Relaxed structures: P63/mmc Be(10-11) on I41/amd SrCu2O2(100)

11 cells of Be(10-11) on 2 of SrCu2O2(100), with [1-10-1] along [010]; the film is strained by +2.9% and +2.2% in the plane and −0.3% along its normal. The learned potential PET-MAD placed the film on the substrate, for up to three pairs of terminations. DFT then relaxed up to 6 Å on each side of the interface, with the rest of the substrate held and the rest of the film rigid, and the same atoms of each slab alone.

The interface (Be132Cu56O56Sr28), relaxed in r2SCAN+rVV10:
272
Lattice="5.4182 0 0 0 19.6653 0 0 0 43.2" pbc="T T F"
Cu 5.415 0.547 7.504
Cu 5.415 10.38 7.504
O 5.417 2.386 7.961
Cu 1.364 8.477 8.028
Cu 4.051 8.473 8.032
O 5.417 12.219 7.961
Cu 1.364 18.31 8.028
Cu 4.051 18.306 8.032
Sr 2.707 2.336 8.087
O 2.704 4.696 8.098
Sr 0.001 4.889 8.063
Sr 2.707 12.169 8.087
O 2.704 14.529 8.098
Sr 0.001 14.722 8.063
O 0 7.284 8.206
O 2.708 9.695 8.209
O 0 17.117 8.206
O 2.708 19.528 8.209
Cu 2.71 5.971 9.376
Cu 2.71 15.803 9.376
Cu 0 1.541 9.671
Cu 0 11.374 9.671
O 2.712 7.276 10.697
O 2.712 17.109 10.697
O 5.416 0.026 10.806
O 2.71 2.389 10.762
Cu 1.355 3.643 10.754
Cu 4.063 3.644 10.755
O 0 4.889 10.79
Sr 5.417 7.349 10.754
Sr 2.709 9.758 10.779
O 5.416 9.859 10.806
O 2.71 12.221 10.762
Cu 1.355 13.475 10.754
Cu 4.063 13.477 10.755
O 0 14.722 10.79
Sr 5.417 17.182 10.754
Sr 2.709 19.59 10.779
Cu 2.71 6.097 12.098
Cu 2.71 15.93 12.098
Cu 0.001 1.19 12.195
Cu 0.001 11.023 12.195
O 2.709 0.013 13.493
O 0 2.471 13.493
Sr 2.709 2.458 13.493
Sr 0 4.916 13.493
O 2.709 4.903 13.493
O 0 7.361 13.493
Cu 1.355 8.604 13.493
Cu 4.064 8.604 13.493
O 2.709 9.846 13.493
O 0 12.304 13.493
Sr 2.709 12.291 13.493
Sr 0 14.749 13.493
O 2.709 14.736 13.493
O 0 17.194 13.493
Cu 1.355 18.436 13.493
Cu 4.064 18.436 13.493
Cu 0 1.229 14.848
Cu 2.709 6.145 14.848
Cu 0 11.062 14.848
Cu 2.709 15.978 14.848
Sr 2.709 0 16.203
O 2.709 2.445 16.203
Cu 1.355 3.687 16.203
Cu 4.064 3.687 16.203
O 0 4.929 16.202
Sr 0 7.374 16.203
O 2.709 7.388 16.202
O 0 9.819 16.203
Sr 2.709 9.833 16.203
O 2.709 12.278 16.203
Cu 1.355 13.52 16.203
Cu 4.064 13.52 16.203
O 0 14.762 16.202
Sr 0 17.207 16.203
O 2.709 17.22 16.202
O 0 19.652 16.203
Cu 0 1.229 17.557
Cu 2.709 6.145 17.557
Cu 0 11.062 17.557
Cu 2.709 15.978 17.557
O 2.709 0.013 18.912
O 0 2.471 18.912
Sr 2.709 2.458 18.912
Sr 0 4.916 18.912
O 2.709 4.903 18.912
O 0 7.361 18.912
Cu 1.355 8.604 18.912
Cu 4.064 8.604 18.912
O 2.709 9.846 18.912
O 0 12.304 18.912
Sr 2.709 12.291 18.912
Sr 0 14.749 18.912
O 2.709 14.736 18.912
O 0 17.194 18.912
Cu 1.355 18.436 18.912
Cu 4.064 18.436 18.912
Cu 5.396 1.196 20.214
Cu 0.027 11.035 20.235
Cu 2.75 6.144 20.273
Cu 2.697 15.877 20.346
O 2.715 2.385 21.536
O 0.016 4.892 21.545
O 5.369 19.609 21.54
Cu 1.371 3.648 21.559
Cu 4.064 3.652 21.575
O 0.079 9.858 21.634
O 2.657 12.273 21.626
Cu 1.306 13.511 21.626
Cu 4.021 13.498 21.64
O 5.37 14.741 21.648
Sr 5.403 17.208 21.644
Sr 2.659 19.553 21.589
Sr 0.067 7.401 21.665
O 2.815 7.353 21.657
Sr 2.766 9.775 21.741
O 2.681 17.083 21.723
Cu 5.367 1.219 22.833
Cu 5.366 11.226 22.844
Cu 2.768 5.997 22.904
Cu 2.635 16.011 23.195
O 2.515 19.445 24.045
Sr 2.68 2.307 24.149
O 2.728 4.667 24.085
O 0.524 7.405 24.073
O 0.013 17.349 24.102
O 5.362 2.376 24.217
Sr 0.046 4.902 24.164
O 3.102 9.917 24.293
Sr 2.485 12.3 24.251
O 5.203 12.353 24.258
Sr 5.286 14.903 24.284
Cu 4.021 18.484 24.582
O 2.612 14.888 24.653
Cu 1.899 8.546 24.884
Cu 1.311 18.44 25.214
Cu 4.777 10.585 25.277
Cu 4.806 7.966 25.449
Cu 5.322 0.94 25.457
Be 2.494 14.972 26.164
Be 1.569 9.831 26.826
Be 5.11 18.763 26.806
Be 3.107 8.015 26.899
Be 3.639 0.905 26.974
Be 4.589 6.229 26.97
Be 0.184 11.627 26.984
Be 1.136 16.92 26.959
Be 2.847 18.378 27.038
Be 1.437 0.561 27.13
Be 2.138 2.663 27.105
Be 0.656 4.428 27.116
Be 0.932 7.686 27.13
Be 4.058 13.409 27.092
Be 5.381 2.38 27.231
Be 2.422 5.866 27.191
Be 4.82 9.503 27.2
Be 4.392 16.593 27.244
Be 3.922 4.14 27.274
Be 3.422 11.331 27.281
Be 1.951 13.081 27.342
Be 0.436 14.84 27.315
Be 5.121 0.613 28.63
Be 3.637 2.384 28.649
Be 2.151 4.174 28.647
Be 0.671 5.973 28.606
Be 4.603 7.763 28.606
Be 3.102 9.534 28.577
Be 1.636 11.309 28.602
Be 0.171 13.116 28.626
Be 4.111 14.886 28.639
Be 2.613 16.72 28.572
Be 1.16 18.47 28.589
Be 2.881 0.255 28.892
Be 2.407 7.418 28.926
Be 0.896 9.205 28.9
Be 4.371 18.167 28.851
Be 1.411 2.047 29.008
Be 5.374 3.836 29.044
Be 3.897 5.642 28.961
Be 4.854 10.99 28.984
Be 3.373 12.791 29.033
Be 1.927 14.58 28.961
Be 0.449 16.358 28.957
Be 1.153 0.305 30.33
Be 5.096 2.087 30.348
Be 3.612 3.895 30.341
Be 2.135 5.69 30.316
Be 0.649 7.477 30.317
Be 4.589 9.243 30.329
Be 3.111 11.031 30.326
Be 1.62 12.821 30.344
Be 0.166 14.623 30.348
Be 4.088 16.419 30.273
Be 2.633 18.206 30.321
Be 2.382 8.921 30.628
Be 1.913 16.076 30.644
Be 0.419 17.864 30.634
Be 4.364 19.635 30.64
Be 2.894 1.754 30.668
Be 1.422 3.559 30.686
Be 5.348 5.366 30.682
Be 3.877 7.132 30.663
Be 0.907 10.697 30.653
Be 4.859 12.495 30.664
Be 3.376 14.302 30.671
Be 2.621 0.033 32.035
Be 1.144 1.821 32.035
Be 5.084 3.609 32.035
Be 3.606 5.396 32.035
Be 2.129 7.184 32.035
Be 0.651 8.972 32.035
Be 4.592 10.76 32.035
Be 3.114 12.547 32.035
Be 1.636 14.335 32.035
Be 0.159 16.123 32.035
Be 4.099 17.911 32.035
Be 4.359 1.489 32.356
Be 2.881 3.277 32.356
Be 1.403 5.064 32.356
Be 5.344 6.852 32.356
Be 3.866 8.64 32.356
Be 2.389 10.428 32.356
Be 0.911 12.216 32.356
Be 4.851 14.003 32.356
Be 3.374 15.791 32.356
Be 1.896 17.579 32.356
Be 0.418 19.366 32.356
Be 2.608 1.534 33.717
Be 1.131 3.322 33.717
Be 5.071 5.11 33.717
Be 3.593 6.898 33.717
Be 2.116 8.685 33.717
Be 0.638 10.473 33.717
Be 4.578 12.261 33.717
Be 3.101 14.049 33.717
Be 1.623 15.836 33.717
Be 0.145 17.624 33.717
Be 4.086 19.412 33.717
Be 0.393 1.195 34.088
Be 4.334 2.983 34.088
Be 2.856 4.771 34.088
Be 1.378 6.558 34.088
Be 5.319 8.346 34.088
Be 3.841 10.134 34.088
Be 2.363 11.922 34.088
Be 0.886 13.709 34.088
Be 4.826 15.497 34.088
Be 3.349 17.285 34.088
Be 1.871 19.073 34.088
Be 4.053 1.228 35.465
Be 2.576 3.015 35.465
Be 1.098 4.803 35.465
Be 5.038 6.591 35.465
Be 3.561 8.379 35.465
Be 2.083 10.166 35.465
Be 0.605 11.954 35.465
Be 4.546 13.742 35.465
Be 3.068 15.53 35.465
Be 1.59 17.317 35.465
Be 0.113 19.105 35.465
Be 1.881 0.932 35.708
Be 0.403 2.72 35.708
Be 4.344 4.508 35.708
Be 2.866 6.295 35.708
Be 1.388 8.083 35.708
Be 5.329 9.871 35.708
Be 3.851 11.659 35.708
Be 2.373 13.446 35.708
Be 0.896 15.234 35.708
Be 4.836 17.022 35.708
Be 3.358 18.81 35.708

The strained slab of P63/mmc Be(10-11) alone (Be132), relaxed in r2SCAN+rVV10:
132
Lattice="5.4182 0 0 0 19.6653 0 0 0 22.4" pbc="T T F"
Be 3.605 0.862 6.841
Be 2.128 2.65 6.841
Be 0.65 4.437 6.841
Be 4.59 6.225 6.841
Be 3.113 8.013 6.841
Be 1.635 9.8 6.841
Be 0.157 11.588 6.841
Be 4.098 13.376 6.841
Be 2.62 15.164 6.841
Be 1.142 16.951 6.841
Be 5.083 18.739 6.841
Be 1.446 0.576 7.088
Be 5.387 2.364 7.088
Be 3.909 4.152 7.088
Be 2.431 5.94 7.088
Be 0.954 7.727 7.088
Be 4.894 9.515 7.088
Be 3.417 11.303 7.088
Be 1.939 13.091 7.088
Be 0.461 14.879 7.088
Be 4.402 16.666 7.088
Be 2.924 18.454 7.088
Be 5.099 0.606 8.447
Be 3.621 2.393 8.447
Be 2.143 4.181 8.447
Be 0.666 5.969 8.447
Be 4.606 7.757 8.447
Be 3.129 9.544 8.447
Be 1.651 11.332 8.447
Be 0.173 13.12 8.447
Be 4.114 14.908 8.447
Be 2.636 16.695 8.447
Be 1.158 18.483 8.447
Be 2.896 0.273 8.846
Be 1.418 2.061 8.846
Be 5.359 3.849 8.846
Be 3.881 5.636 8.846
Be 2.403 7.424 8.846
Be 0.925 9.212 8.846
Be 4.866 11 8.846
Be 3.388 12.787 8.846
Be 1.911 14.575 8.846
Be 0.433 16.363 8.846
Be 4.373 18.151 8.846
Be 1.137 0.314 10.177
Be 5.078 2.101 10.177
Be 3.6 3.889 10.177
Be 2.123 5.677 10.177
Be 0.645 7.465 10.177
Be 4.585 9.252 10.177
Be 3.108 11.04 10.177
Be 1.63 12.828 10.177
Be 0.152 14.616 10.177
Be 4.093 16.403 10.177
Be 2.615 18.191 10.177
Be 2.884 1.774 10.522
Be 1.407 3.562 10.522
Be 5.347 5.349 10.522
Be 3.869 7.137 10.522
Be 2.392 8.925 10.522
Be 0.914 10.713 10.522
Be 4.855 12.5 10.522
Be 3.377 14.288 10.522
Be 1.899 16.076 10.522
Be 0.421 17.864 10.522
Be 4.362 19.651 10.522
Be 2.612 0.032 11.885
Be 1.134 1.82 11.885
Be 5.074 3.608 11.885
Be 3.597 5.396 11.885
Be 2.119 7.183 11.885
Be 0.641 8.971 11.885
Be 4.582 10.759 11.885
Be 3.104 12.547 11.885
Be 1.627 14.334 11.885
Be 0.149 16.122 11.885
Be 4.089 17.91 11.885
Be 4.349 1.488 12.206
Be 2.872 3.276 12.206
Be 1.394 5.064 12.206
Be 5.334 6.851 12.206
Be 3.857 8.639 12.206
Be 2.379 10.427 12.206
Be 0.901 12.215 12.206
Be 4.842 14.002 12.206
Be 3.364 15.79 12.206
Be 1.886 17.578 12.206
Be 0.409 19.366 12.206
Be 2.599 1.533 13.568
Be 1.121 3.321 13.568
Be 5.061 5.109 13.568
Be 3.584 6.897 13.568
Be 2.106 8.684 13.568
Be 0.628 10.472 13.568
Be 4.569 12.26 13.568
Be 3.091 14.048 13.568
Be 1.613 15.835 13.568
Be 0.136 17.623 13.568
Be 4.076 19.411 13.568
Be 0.383 1.194 13.938
Be 4.324 2.982 13.938
Be 2.846 4.77 13.938
Be 1.369 6.558 13.938
Be 5.309 8.345 13.938
Be 3.831 10.133 13.938
Be 2.354 11.921 13.938
Be 0.876 13.709 13.938
Be 4.816 15.496 13.938
Be 3.339 17.284 13.938
Be 1.861 19.072 13.938
Be 4.044 1.227 15.315
Be 2.566 3.015 15.315
Be 1.088 4.802 15.315
Be 5.029 6.59 15.315
Be 3.551 8.378 15.315
Be 2.073 10.166 15.315
Be 0.596 11.953 15.315
Be 4.536 13.741 15.315
Be 3.058 15.529 15.315
Be 1.581 17.317 15.315
Be 0.103 19.104 15.315
Be 1.871 0.931 15.558
Be 0.393 2.719 15.558
Be 4.334 4.507 15.558
Be 2.856 6.295 15.558
Be 1.378 8.082 15.558
Be 5.319 9.87 15.558
Be 3.841 11.658 15.558
Be 2.364 13.446 15.558
Be 0.886 15.233 15.558
Be 4.827 17.021 15.558
Be 3.349 18.809 15.558
